Relaxed structures from a DFT study of an adatom of O on free-standing monolayer GaS

They can include metastable forms and reference structures, such as a clean host or a free molecule. Learned potentials proposed many of the starting structures, and made any amorphous part.

A slab (Ga72OS72, charge +2), relaxed in r2SCAN+rVV10:
145
Lattice="21.4627 0 0 -10.7314 18.5873 0 0 0 21" pbc="T T F"
S 0.003 2.031 7.735
S 1.794 5.257 7.691
S 3.591 2.026 7.753
S 5.386 5.188 7.808
S -0.013 8.293 7.817
S 3.583 8.304 7.809
S 7.164 8.262 7.83
S 8.938 11.342 7.832
S 12.528 11.334 7.848
S 1.775 11.383 7.837
S 5.362 11.373 7.829
S -7.145 14.425 7.839
S 10.715 14.421 7.816
S 3.561 14.467 7.849
S 7.141 14.451 7.839
S -8.944 17.508 7.823
S 8.918 17.529 7.805
S 5.349 17.552 7.847
S 7.174 2.059 7.87
S 10.74 2.065 7.877
S 14.322 2.063 7.881
S 17.901 2.055 7.883
S -1.781 5.139 7.859
S 16.113 5.148 7.879
S 8.966 5.161 7.853
S 12.54 5.152 7.877
S -3.57 8.236 7.87
S 10.747 8.247 7.853
S 14.323 8.24 7.869
S -5.359 11.335 7.866
S -1.803 11.37 7.855
S -3.594 14.462 7.872
S -0.02 14.471 7.863
S -5.392 17.554 7.882
S -1.807 17.56 7.871
S 1.773 17.562 7.87
Ga 1.784 3.159 8.596
Ga 5.345 3.103 8.764
Ga 3.585 6.243 8.831
Ga 10.715 18.545 8.822
Ga -1.739 3.063 8.871
Ga 8.975 3.114 8.939
Ga 0.001 6.236 8.857
Ga 7.195 6.216 8.904
Ga 10.76 6.197 8.939
Ga 17.89 6.183 8.95
Ga -1.801 9.311 8.926
Ga 1.779 9.325 8.894
Ga 5.383 9.32 8.897
Ga 8.96 9.288 8.915
Ga 12.534 9.277 8.935
Ga 16.104 9.275 8.947
Ga -3.588 12.39 8.942
Ga -0.014 12.404 8.929
Ga 3.571 12.402 8.915
Ga 7.156 12.385 8.91
Ga 10.73 12.357 8.908
Ga 14.312 12.359 8.93
Ga 12.509 15.413 8.888
Ga -5.386 15.465 8.944
Ga -1.804 15.489 8.948
Ga 1.775 15.492 8.937
Ga 5.353 15.484 8.921
Ga 8.938 15.459 8.899
Ga -7.193 18.566 8.906
Ga -3.587 18.568 8.941
Ga 3.568 18.58 8.944
Ga 7.14 18.553 8.917
Ga 12.535 3.094 8.956
Ga 16.102 3.094 8.958
Ga 14.324 6.187 8.955
Ga -0.01 18.584 8.951
Ga 2 3.498 10.995
Ga 5.621 3.296 11.206
Ga -1.729 3.034 11.326
Ga 7.217 6.242 11.349
Ga -0.004 6.252 11.299
Ga 3.617 6.288 11.28
Ga 1.778 9.325 11.332
Ga 5.386 9.329 11.333
Ga 10.722 12.343 11.348
Ga 7.155 12.384 11.35
Ga 8.933 15.448 11.344
Ga 12.48 15.373 11.321
Ga 10.655 18.486 11.251
Ga 8.991 3.127 11.382
Ga 12.542 3.095 11.397
Ga 16.124 3.092 11.397
Ga -3.551 6.155 11.392
Ga 10.766 6.201 11.38
Ga 14.333 6.184 11.396
Ga -1.801 9.311 11.364
Ga 8.961 9.289 11.355
Ga 12.536 9.276 11.375
Ga 16.111 9.266 11.388
Ga -3.593 12.395 11.382
Ga -0.017 12.404 11.369
Ga 3.57 12.4 11.354
Ga 14.31 12.356 11.372
Ga -5.406 15.479 11.386
Ga -1.815 15.496 11.387
Ga 1.771 15.491 11.376
Ga 5.352 15.482 11.361
Ga -7.299 18.476 11.355
Ga 7.135 18.548 11.353
Ga -3.623 18.582 11.372
Ga -0.022 18.584 11.389
Ga 3.566 18.578 11.382
O -0.034 1.807 11.961
S 17.979 2.035 12.431
S 7.095 2.099 12.433
S -1.678 5.072 12.415
S 1.819 5.248 12.389
S 5.358 5.192 12.41
S 0.004 8.266 12.417
S 3.587 8.287 12.398
S 7.152 8.27 12.433
S 8.932 11.339 12.435
S 12.515 11.34 12.443
S 1.782 11.363 12.431
S 5.363 11.366 12.43
S -7.185 14.434 12.447
S 7.148 14.45 12.428
S 10.702 14.403 12.429
S 3.567 14.456 12.441
S -9.063 17.453 12.389
S 8.936 17.54 12.428
S -5.456 17.601 12.446
S 2.902 1.989 12.527
S 10.728 2.066 12.472
S 14.337 2.053 12.469
S 16.134 5.142 12.48
S 8.952 5.178 12.458
S 12.538 5.156 12.47
S -3.543 8.222 12.456
S 14.321 8.245 12.466
S 10.737 8.257 12.45
S -5.364 11.337 12.457
S -1.798 11.364 12.451
S -3.612 14.472 12.461
S -0.022 14.466 12.453
S 5.361 17.546 12.451
S -1.84 17.576 12.462
S 1.769 17.556 12.459
S 0.963 1.97 13.309

A slab (Ga72OS72, charge +2), relaxed in r2SCAN+rVV10:
145
Lattice="21.4627 0 0 -10.7314 18.5873 0 0 0 21" pbc="T T F"
S -3.572 8.279 7.944
S 3.554 2.069 8.04
S 7.143 2.07 8.004
S 10.726 2.064 7.994
S 5.361 5.144 8.005
S 8.944 5.148 7.98
S -1.778 5.173 8.013
S 1.78 5.162 8.004
S 12.518 5.157 7.99
S 16.104 5.162 8.03
S 7.157 8.245 8.001
S 10.736 8.243 7.958
S -0.004 8.278 7.963
S 3.569 8.269 7.991
S 14.312 8.252 7.955
S 8.944 11.346 7.962
S 12.518 11.339 7.958
S -5.36 11.356 7.965
S -1.784 11.373 7.966
S 1.785 11.38 7.972
S 5.363 11.368 7.976
S 10.726 14.439 7.97
S -7.16 14.453 8.024
S -3.572 14.47 8.023
S 0.005 14.474 7.971
S 3.582 14.473 7.975
S 7.156 14.455 7.959
S -1.789 17.568 7.994
S 1.79 17.559 8.001
S 0.007 2.054 8.096
S 14.318 2.065 8.072
S 17.923 2.063 8.103
S -8.983 17.568 8.115
S -5.383 17.575 8.062
S 5.392 17.555 8.054
S 8.984 17.555 8.091
Ga -3.565 6.241 9.045
Ga 3.576 6.2 9.045
Ga -1.792 9.309 9.04
Ga 1.773 9.317 9.038
Ga 5.367 9.304 9.027
Ga 8.963 9.286 9.034
Ga 12.522 9.275 9.036
Ga 16.097 9.287 9.031
Ga -3.573 12.378 9.043
Ga -0.003 12.411 9.046
Ga 3.573 12.408 9.042
Ga 7.165 12.391 9.032
Ga 10.734 12.369 9.038
Ga 14.303 12.354 9.034
Ga 3.557 0.019 9.124
Ga 7.171 0.018 9.082
Ga 10.731 0.006 9.072
Ga -1.754 3.14 9.133
Ga 1.793 3.126 9.13
Ga 5.358 3.087 9.094
Ga 8.937 3.096 9.073
Ga 12.492 3.109 9.072
Ga 16.115 3.109 9.093
Ga 0.008 6.233 9.062
Ga 7.161 6.172 9.052
Ga 10.723 6.193 9.053
Ga 14.294 6.21 9.054
Ga 8.941 15.44 9.074
Ga -5.369 15.489 9.066
Ga -1.764 15.506 9.062
Ga 1.792 15.486 9.062
Ga 5.378 15.458 9.07
Ga 12.49 15.453 9.075
Ga 3.573 18.563 9.08
Ga 7.183 18.564 9.127
Ga -0.01 0.029 9.231
Ga 7.174 0.016 11.522
Ga 10.731 0.005 11.511
Ga 5.345 3.083 11.536
Ga 8.936 3.096 11.512
Ga 12.496 3.109 11.515
Ga 16.135 3.103 11.547
Ga 3.597 6.242 11.481
Ga 7.161 6.171 11.495
Ga 10.723 6.192 11.492
Ga 14.293 6.21 11.495
Ga -3.589 6.291 11.479
Ga 0.007 6.286 11.497
Ga -1.797 9.328 11.48
Ga 1.777 9.335 11.48
Ga 5.372 9.31 11.472
Ga 8.964 9.279 11.475
Ga 12.522 9.269 11.474
Ga 16.091 9.297 11.47
Ga 10.734 12.348 11.478
Ga 14.311 12.333 11.475
Ga -3.574 12.38 11.485
Ga -0.003 12.415 11.485
Ga 3.573 12.409 11.482
Ga 7.154 12.366 11.472
Ga 5.374 15.449 11.511
Ga 8.913 15.372 11.503
Ga 12.517 15.39 11.509
Ga -5.364 15.482 11.516
Ga -1.762 15.505 11.502
Ga 1.79 15.484 11.501
Ga 3.572 18.56 11.526
Ga 3.545 -0.002 11.563
Ga -1.772 3.249 11.573
Ga 1.813 3.215 11.567
Ga 7.197 18.543 11.568
Ga 10.716 18.39 11.682
S 14.315 2.065 12.536
S 16.109 5.193 12.538
S 3.583 8.305 12.527
S 7.156 8.255 12.515
S 8.939 11.331 12.546
S 5.362 11.357 12.536
S -7.134 14.389 12.535
S -3.563 14.454 12.535
S 3.544 2.07 12.631
S 7.15 2.071 12.601
S 10.727 2.065 12.591
S 17.944 2.065 12.578
S 5.357 5.172 12.562
S 8.945 5.16 12.58
S 12.517 5.17 12.571
S -1.818 5.322 12.584
S 1.813 5.297 12.59
S -3.59 8.32 12.574
S -0.003 8.33 12.573
S 10.736 8.25 12.563
S 14.313 8.264 12.563
S -5.361 11.348 12.551
S 12.522 11.324 12.552
S -1.785 11.381 12.562
S 1.788 11.387 12.554
S 7.13 14.384 12.596
S 10.724 14.384 12.582
S 0.005 14.464 12.583
S 3.573 14.456 12.581
S -8.881 17.399 12.618
S 8.88 17.371 12.64
S 1.781 17.549 12.583
S 5.365 17.532 12.569
S -5.357 17.554 12.558
S -1.781 17.558 12.59
S 0.013 2.645 12.937
O -0.049 1.063 13.056

A slab (Ga72OS72, charge +1, net moment 1 μB), relaxed in r2SCAN+rVV10:
145
Lattice="21.4627 0 0 -10.7314 18.5873 0 0 0 21" pbc="T T F"
S 0.003 2.074 7.521
S 3.579 2.065 7.535
S 7.155 2.066 7.537
S 10.732 2.065 7.532
S 14.306 2.065 7.527
S 17.881 2.076 7.514
S -1.788 5.164 7.536
S 1.792 5.167 7.524
S 5.365 5.165 7.523
S 8.944 5.164 7.525
S 12.52 5.164 7.52
S 16.093 5.166 7.526
S -3.578 8.263 7.538
S 0.002 8.262 7.534
S 3.575 8.26 7.523
S 7.151 8.256 7.53
S 10.736 8.256 7.528
S 14.309 8.261 7.524
S -5.364 11.36 7.527
S -1.788 11.36 7.53
S 1.786 11.358 7.526
S 5.357 11.354 7.539
S 12.528 11.355 7.532
S -7.151 14.456 7.523
S -3.576 14.455 7.525
S -0.001 14.455 7.523
S 3.573 14.457 7.525
S 10.742 14.459 7.545
S -8.933 17.552 7.508
S -5.363 17.552 7.532
S -1.788 17.551 7.534
S 1.786 17.553 7.526
S 5.353 17.554 7.5
S 8.941 17.567 7.509
S 8.945 11.355 7.568
S 7.146 14.46 7.554
Ga 0.014 0.005 8.564
Ga 10.732 -0.001 8.599
Ga 14.303 0 8.597
Ga 17.865 0.008 8.562
Ga 1.793 3.107 8.599
Ga 5.368 3.105 8.6
Ga 8.946 3.102 8.599
Ga 12.52 3.103 8.599
Ga 16.091 3.103 8.597
Ga 19.671 3.096 8.596
Ga 0.006 6.197 8.601
Ga 3.58 6.197 8.601
Ga 7.154 6.188 8.601
Ga 10.735 6.188 8.601
Ga 14.304 6.197 8.6
Ga 17.88 6.196 8.6
Ga -1.787 9.298 8.601
Ga 1.792 9.295 8.603
Ga 5.359 9.281 8.602
Ga 8.945 9.266 8.601
Ga 12.525 9.286 8.602
Ga 16.093 9.297 8.602
Ga -7.144 12.395 8.604
Ga -3.576 12.393 8.603
Ga 0 12.394 8.602
Ga 3.564 12.395 8.603
Ga 7.138 12.384 8.6
Ga 10.752 12.387 8.601
Ga -8.921 15.5 8.603
Ga -5.36 15.484 8.602
Ga -1.788 15.482 8.602
Ga 1.781 15.489 8.601
Ga 5.342 15.506 8.6
Ga 8.947 15.508 8.563
Ga -7.15 18.585 8.598
Ga -3.575 18.584 8.6
Ga 0.081 0.037 11.003
Ga 10.732 -0.001 11.039
Ga 14.3 -0.001 11.038
Ga 17.803 0.039 11
Ga 1.795 3.11 11.038
Ga 5.369 3.105 11.039
Ga 8.947 3.101 11.039
Ga 12.52 3.103 11.037
Ga 16.09 3.105 11.036
Ga 19.672 3.088 11.035
Ga 0.005 6.195 11.039
Ga 3.58 6.197 11.04
Ga 7.154 6.187 11.04
Ga 10.735 6.187 11.039
Ga 14.304 6.196 11.039
Ga 17.881 6.193 11.039
Ga -1.787 9.297 11.041
Ga 1.792 9.295 11.041
Ga 5.359 9.278 11.041
Ga 8.945 9.263 11.041
Ga 12.526 9.283 11.041
Ga 16.093 9.296 11.041
Ga -7.145 12.395 11.042
Ga -3.576 12.392 11.041
Ga 0 12.393 11.041
Ga 3.565 12.396 11.041
Ga 7.136 12.377 11.043
Ga 10.755 12.38 11.043
Ga 8.948 15.425 11.011
Ga -8.927 15.5 11.039
Ga -5.361 15.484 11.041
Ga -1.788 15.482 11.04
Ga 1.783 15.488 11.039
Ga 5.349 15.507 11.037
Ga -7.145 18.584 11.04
Ga -3.573 18.584 11.039
S 8.94 17.575 12.002
S 0.007 2.067 12.109
S 3.579 2.066 12.101
S 7.156 2.066 12.101
S 10.733 2.065 12.105
S 14.307 2.065 12.106
S 17.878 2.066 12.112
S -1.788 5.155 12.098
S 1.792 5.166 12.116
S 5.365 5.163 12.117
S 8.944 5.163 12.114
S 12.521 5.162 12.117
S 16.093 5.165 12.111
S -3.577 8.26 12.103
S 0.001 8.26 12.108
S 3.575 8.258 12.12
S 7.152 8.254 12.113
S 10.736 8.254 12.115
S 14.31 8.258 12.117
S -5.364 11.359 12.116
S -1.788 11.36 12.112
S 1.786 11.359 12.117
S 5.356 11.351 12.105
S 8.945 11.352 12.072
S 12.53 11.352 12.113
S -7.154 14.459 12.119
S -3.576 14.455 12.117
S 0.001 14.456 12.118
S 3.578 14.46 12.114
S 7.152 14.457 12.087
S 10.736 14.455 12.098
S -8.935 17.559 12.126
S -5.361 17.552 12.109
S -1.787 17.552 12.106
S 1.786 17.553 12.112
S 5.358 17.561 12.128
O 8.936 17.569 13.5

A slab (Ga72OS72, charge +1, net moment 1 μB), relaxed in r2SCAN+rVV10:
145
Lattice="21.4627 0 0 -10.7314 18.5873 0 0 0 21" pbc="T T F"
S -3.573 8.275 7.946
S -5.362 11.358 7.949
S 3.553 2.067 8.047
S 7.141 2.069 8.01
S 10.728 2.064 7.99
S 14.32 2.063 8.044
S 5.361 5.148 7.99
S 8.94 5.15 7.975
S -1.779 5.169 8.009
S 1.784 5.165 8.001
S 12.518 5.153 7.985
S 16.103 5.155 8.012
S 7.152 8.245 7.969
S 10.732 8.243 7.957
S 14.311 8.25 7.956
S 0 8.277 7.959
S 3.573 8.269 7.956
S 8.941 11.343 7.956
S 12.519 11.34 7.952
S -1.786 11.373 7.959
S 1.788 11.375 7.961
S 5.362 11.361 7.955
S 10.727 14.437 7.967
S -7.158 14.451 7.992
S -3.578 14.468 7.999
S 0.003 14.471 7.97
S 3.583 14.469 7.977
S 7.156 14.453 7.964
S -5.385 17.568 8.049
S -1.791 17.565 7.992
S 1.792 17.56 7.992
S 5.39 17.558 8.036
S 0.004 2.054 8.098
S 17.918 2.061 8.075
S -8.982 17.562 8.108
S 8.981 17.556 8.092
Ga -3.573 6.231 9.041
Ga 3.583 6.215 9.041
Ga 7.154 6.185 9.049
Ga 10.723 6.19 9.047
Ga 14.3 6.201 9.049
Ga -5.366 9.294 9.025
Ga -1.788 9.309 9.033
Ga 1.789 9.311 9.032
Ga 5.366 9.297 9.024
Ga 8.946 9.278 9.03
Ga 12.518 9.277 9.03
Ga -3.579 12.383 9.037
Ga 0.002 12.403 9.039
Ga 3.58 12.396 9.037
Ga 7.156 12.379 9.029
Ga 10.731 12.365 9.033
Ga 14.306 12.363 9.029
Ga 3.559 0.01 9.121
Ga 7.164 0.01 9.078
Ga 10.733 0.004 9.067
Ga -1.77 3.133 9.13
Ga 1.789 3.131 9.128
Ga 5.356 3.101 9.091
Ga 8.941 3.099 9.069
Ga 12.504 3.101 9.068
Ga 16.113 3.101 9.09
Ga 0.008 6.231 9.057
Ga 8.944 15.44 9.072
Ga 12.502 15.443 9.072
Ga -5.374 15.479 9.063
Ga -1.776 15.497 9.056
Ga 1.792 15.489 9.056
Ga 5.377 15.468 9.066
Ga 3.577 18.57 9.078
Ga 7.174 18.571 9.124
Ga -0.008 0.025 9.228
Ga 7.166 0.008 11.517
Ga 10.733 0.003 11.505
Ga 5.341 3.097 11.533
Ga 8.939 3.1 11.506
Ga 12.507 3.101 11.508
Ga 16.13 3.097 11.538
Ga 7.155 6.184 11.488
Ga 10.723 6.19 11.486
Ga 14.299 6.201 11.488
Ga -3.596 6.278 11.473
Ga 0.008 6.284 11.491
Ga 3.604 6.259 11.474
Ga -5.372 9.303 11.462
Ga -1.793 9.327 11.472
Ga 1.794 9.329 11.472
Ga 5.371 9.305 11.463
Ga 8.946 9.272 11.468
Ga 12.518 9.271 11.468
Ga 10.731 12.344 11.472
Ga 14.315 12.341 11.467
Ga -3.579 12.385 11.476
Ga 0.002 12.408 11.477
Ga 3.58 12.397 11.475
Ga 7.146 12.356 11.467
Ga 8.916 15.373 11.501
Ga 12.529 15.378 11.503
Ga -5.369 15.471 11.508
Ga -1.775 15.496 11.494
Ga 1.79 15.487 11.494
Ga 5.373 15.459 11.506
Ga 3.575 18.567 11.519
Ga -1.788 3.235 11.567
Ga 1.809 3.226 11.564
Ga 7.187 18.55 11.561
Ga -7.185 18.576 11.559
Ga 10.721 18.387 11.68
S 16.107 5.185 12.546
S 3.588 8.308 12.549
S 7.151 8.256 12.537
S 14.313 8.261 12.55
S 8.937 11.327 12.541
S 12.524 11.325 12.546
S 5.361 11.35 12.546
S -3.568 14.452 12.546
S 3.54 2.068 12.619
S 7.147 2.07 12.586
S 10.728 2.064 12.584
S 14.315 2.064 12.554
S 17.935 2.063 12.596
S 5.356 5.178 12.568
S 8.941 5.163 12.574
S 12.518 5.166 12.564
S -1.817 5.315 12.578
S 1.819 5.305 12.584
S 10.732 8.25 12.553
S -3.589 8.316 12.56
S 0.001 8.331 12.564
S -5.361 11.348 12.552
S -1.787 11.381 12.553
S 1.79 11.382 12.551
S -7.131 14.384 12.556
S 7.129 14.383 12.583
S 10.727 14.381 12.578
S 0.003 14.461 12.569
S 3.573 14.452 12.568
S -8.879 17.389 12.616
S 8.877 17.377 12.633
S -5.358 17.546 12.562
S 1.783 17.549 12.58
S 5.362 17.535 12.578
S -1.782 17.554 12.58
S 0.007 2.646 12.927
O -0.018 1.062 13.054

A slab (Ga72OS72), relaxed in r2SCAN+rVV10:
145
Lattice="21.4627 0 0 -10.7314 18.5873 0 0 0 21" pbc="T T F"
S -3.574 8.269 7.946
S 3.575 8.269 7.945
S 8.942 11.342 7.95
S -5.362 11.361 7.946
S 5.363 11.361 7.944
S 3.552 2.061 8.041
S 7.138 2.063 8.006
S 10.732 2.064 7.992
S 14.326 2.064 8.006
S 17.91 2.061 8.04
S 5.361 5.145 7.983
S 8.941 5.147 7.975
S 12.524 5.148 7.976
S 16.104 5.145 7.984
S -1.783 5.163 8.004
S 1.785 5.164 8.003
S 7.152 8.244 7.953
S 10.732 8.24 7.953
S 14.313 8.244 7.955
S 0 8.275 7.96
S 12.523 11.343 7.95
S -1.789 11.375 7.957
S 1.789 11.375 7.956
S 10.732 14.441 7.967
S -7.154 14.456 7.967
S -3.585 14.473 7.978
S 0 14.475 7.971
S 3.584 14.472 7.976
S 7.155 14.457 7.965
S -5.389 17.565 8.014
S -1.796 17.566 7.99
S 1.796 17.566 7.989
S 5.388 17.564 8.011
S 0 2.054 8.107
S -8.977 17.561 8.099
S 8.978 17.562 8.097
Ga -3.585 6.215 9.039
Ga 3.587 6.215 9.038
Ga 7.152 6.185 9.044
Ga 10.732 6.182 9.042
Ga 14.312 6.185 9.045
Ga -5.367 9.295 9.02
Ga -1.792 9.309 9.028
Ga 1.793 9.308 9.027
Ga 5.369 9.296 9.018
Ga 8.943 9.276 9.023
Ga 12.521 9.276 9.024
Ga -3.583 12.399 9.033
Ga 0 12.405 9.034
Ga 3.583 12.398 9.031
Ga 7.155 12.381 9.023
Ga 10.732 12.368 9.029
Ga 14.309 12.381 9.025
Ga 3.569 -0.001 9.125
Ga 7.146 -0.001 9.077
Ga 10.731 0 9.065
Ga 14.317 -0.001 9.076
Ga 17.892 -0.001 9.121
Ga -1.792 3.122 9.128
Ga 1.793 3.123 9.127
Ga 5.352 3.094 9.089
Ga 8.938 3.092 9.065
Ga 12.525 3.091 9.066
Ga 16.111 3.094 9.091
Ga 0.001 6.222 9.055
Ga 8.947 15.446 9.07
Ga 12.516 15.444 9.072
Ga -5.378 15.489 9.064
Ga -1.791 15.498 9.053
Ga 1.791 15.497 9.053
Ga 5.377 15.488 9.062
Ga 0 0.018 9.229
Ga 10.731 -0.001 11.502
Ga 5.337 3.092 11.529
Ga 8.936 3.092 11.503
Ga 12.527 3.092 11.503
Ga 16.126 3.09 11.531
Ga 7.153 6.185 11.482
Ga 10.732 6.182 11.48
Ga 14.311 6.185 11.483
Ga -3.606 6.259 11.471
Ga 0.002 6.275 11.488
Ga 3.609 6.261 11.47
Ga -5.372 9.303 11.457
Ga -1.797 9.327 11.467
Ga 1.798 9.326 11.466
Ga 5.374 9.304 11.455
Ga 8.943 9.269 11.46
Ga 12.521 9.27 11.461
Ga 10.732 12.346 11.467
Ga -3.583 12.4 11.47
Ga 0 12.409 11.471
Ga 3.583 12.399 11.469
Ga 7.146 12.357 11.461
Ga 14.318 12.357 11.462
Ga 8.919 15.377 11.497
Ga 12.543 15.379 11.501
Ga -5.374 15.481 11.504
Ga -1.789 15.496 11.49
Ga 1.79 15.495 11.49
Ga 5.372 15.479 11.501
Ga -3.584 18.583 11.514
Ga 3.584 18.583 11.513
Ga -1.813 3.221 11.564
Ga 1.815 3.221 11.563
Ga -7.175 18.567 11.558
Ga 7.172 18.564 11.554
Ga 10.732 18.382 11.682
S 10.732 8.248 12.543
S 3.592 8.31 12.549
S 7.15 8.256 12.539
S 14.313 8.256 12.54
S -5.361 11.349 12.544
S 8.936 11.326 12.536
S 12.527 11.326 12.537
S -1.79 11.383 12.544
S 1.791 11.382 12.544
S 5.362 11.35 12.543
S 3.54 2.065 12.627
S 7.144 2.065 12.585
S 10.731 2.064 12.575
S 14.319 2.064 12.586
S 17.923 2.062 12.624
S 5.357 5.178 12.567
S 8.942 5.162 12.564
S 12.523 5.161 12.564
S 16.107 5.177 12.568
S -1.818 5.307 12.579
S 1.824 5.307 12.577
S -3.589 8.309 12.55
S 0.001 8.329 12.554
S -7.127 14.386 12.576
S 7.127 14.386 12.574
S 10.731 14.382 12.573
S -3.574 14.455 12.56
S 0 14.464 12.559
S 3.574 14.454 12.559
S -8.873 17.386 12.626
S 8.872 17.383 12.621
S -5.36 17.542 12.597
S 5.359 17.54 12.595
S -1.787 17.554 12.577
S 1.787 17.554 12.576
S -0.001 2.646 12.913
O -0.008 1.061 13.056

A slab (Ga72OS72), relaxed in r2SCAN+rVV10:
145
Lattice="21.4627 0 0 -10.7314 18.5873 0 0 0 21" pbc="T T F"
S 0.001 2.072 7.498
S 3.577 2.064 7.513
S 7.154 2.065 7.508
S 10.731 2.065 7.506
S 14.309 2.065 7.509
S 17.886 2.073 7.497
S -1.788 5.162 7.512
S 1.79 5.163 7.509
S 5.366 5.163 7.508
S 8.943 5.163 7.507
S 12.52 5.163 7.506
S 16.097 5.164 7.507
S -3.576 8.261 7.508
S 0 8.261 7.508
S 3.577 8.261 7.508
S 7.155 8.261 7.507
S 10.732 8.261 7.507
S 14.309 8.262 7.507
S -5.365 11.359 7.509
S -1.788 11.359 7.509
S 1.789 11.359 7.508
S 5.366 11.358 7.508
S 8.944 11.36 7.512
S 12.521 11.358 7.51
S -7.155 14.457 7.515
S -3.577 14.457 7.509
S 0 14.457 7.508
S 3.579 14.457 7.512
S 7.149 14.452 7.498
S 10.739 14.452 7.499
S -8.935 17.551 7.5
S -5.364 17.554 7.51
S -1.789 17.554 7.508
S 1.788 17.554 7.508
S 5.359 17.551 7.496
S 8.944 17.554 7.507
Ga 0.01 0.005 8.561
Ga 3.579 -0.001 8.586
Ga 7.156 0 8.583
Ga 10.731 0 8.582
Ga 14.307 -0.001 8.582
Ga 17.876 0.006 8.558
Ga -1.788 3.095 8.583
Ga 1.788 3.099 8.585
Ga 5.367 3.098 8.583
Ga 8.943 3.098 8.581
Ga 12.519 3.099 8.581
Ga 16.097 3.1 8.582
Ga -3.578 6.197 8.583
Ga 0.002 6.196 8.584
Ga 3.579 6.196 8.583
Ga 7.155 6.196 8.582
Ga 10.732 6.196 8.581
Ga 14.308 6.196 8.581
Ga -5.365 9.294 8.583
Ga -1.788 9.294 8.583
Ga 1.789 9.293 8.583
Ga 5.366 9.292 8.583
Ga 8.943 9.292 8.582
Ga 12.52 9.292 8.582
Ga -7.154 12.39 8.585
Ga -3.577 12.391 8.583
Ga 0 12.391 8.583
Ga 3.578 12.39 8.584
Ga 7.153 12.391 8.584
Ga 10.734 12.391 8.585
Ga -8.945 15.49 8.586
Ga -5.364 15.49 8.585
Ga -1.788 15.489 8.583
Ga 1.788 15.49 8.583
Ga 5.368 15.491 8.583
Ga 8.943 15.478 8.56
Ga 0.059 0.033 10.999
Ga 7.156 0 11.021
Ga 10.73 0 11.019
Ga 14.306 -0.002 11.021
Ga 17.829 0.033 10.996
Ga 1.789 3.101 11.024
Ga 5.368 3.099 11.02
Ga 8.943 3.098 11.019
Ga 12.519 3.099 11.018
Ga 16.097 3.101 11.021
Ga 19.675 3.09 11.023
Ga -3.577 6.195 11.02
Ga 0.001 6.196 11.021
Ga 3.579 6.197 11.02
Ga 7.155 6.195 11.019
Ga 10.731 6.196 11.018
Ga 14.308 6.197 11.018
Ga -5.365 9.294 11.02
Ga -1.788 9.293 11.02
Ga 1.789 9.293 11.021
Ga 5.366 9.292 11.02
Ga 8.943 9.292 11.019
Ga 12.521 9.292 11.02
Ga -7.154 12.391 11.022
Ga -3.576 12.391 11.021
Ga 0.001 12.391 11.02
Ga 3.578 12.391 11.021
Ga 7.151 12.389 11.023
Ga 10.735 12.389 11.024
Ga 8.944 15.422 10.999
Ga -5.365 15.49 11.022
Ga -1.788 15.489 11.021
Ga 1.789 15.49 11.02
Ga 5.373 15.493 11.023
Ga 12.513 15.493 11.026
Ga -7.15 18.585 11.024
S 8.944 17.554 12.006
S 0.005 2.069 12.106
S 3.579 2.066 12.093
S 7.156 2.066 12.094
S 10.732 2.065 12.093
S 14.308 2.066 12.09
S 17.881 2.069 12.104
S -1.788 5.159 12.09
S 1.791 5.166 12.096
S 5.367 5.163 12.094
S 8.943 5.163 12.093
S 12.52 5.163 12.092
S 16.096 5.166 12.094
S -3.576 8.26 12.094
S 0 8.261 12.094
S 3.578 8.261 12.094
S 7.155 8.26 12.094
S 10.732 8.26 12.094
S 14.309 8.261 12.094
S -5.365 11.359 12.095
S -1.788 11.359 12.094
S 1.789 11.359 12.094
S 5.364 11.356 12.095
S 8.943 11.357 12.092
S 12.522 11.355 12.096
S -7.157 14.458 12.093
S -3.577 14.456 12.095
S 0.001 14.456 12.094
S 3.581 14.458 12.091
S 7.153 14.451 12.105
S 10.733 14.45 12.108
S -8.936 17.557 12.108
S -5.361 17.555 12.097
S -1.788 17.554 12.094
S 1.786 17.555 12.094
S 5.361 17.557 12.104
O 8.942 17.554 13.504
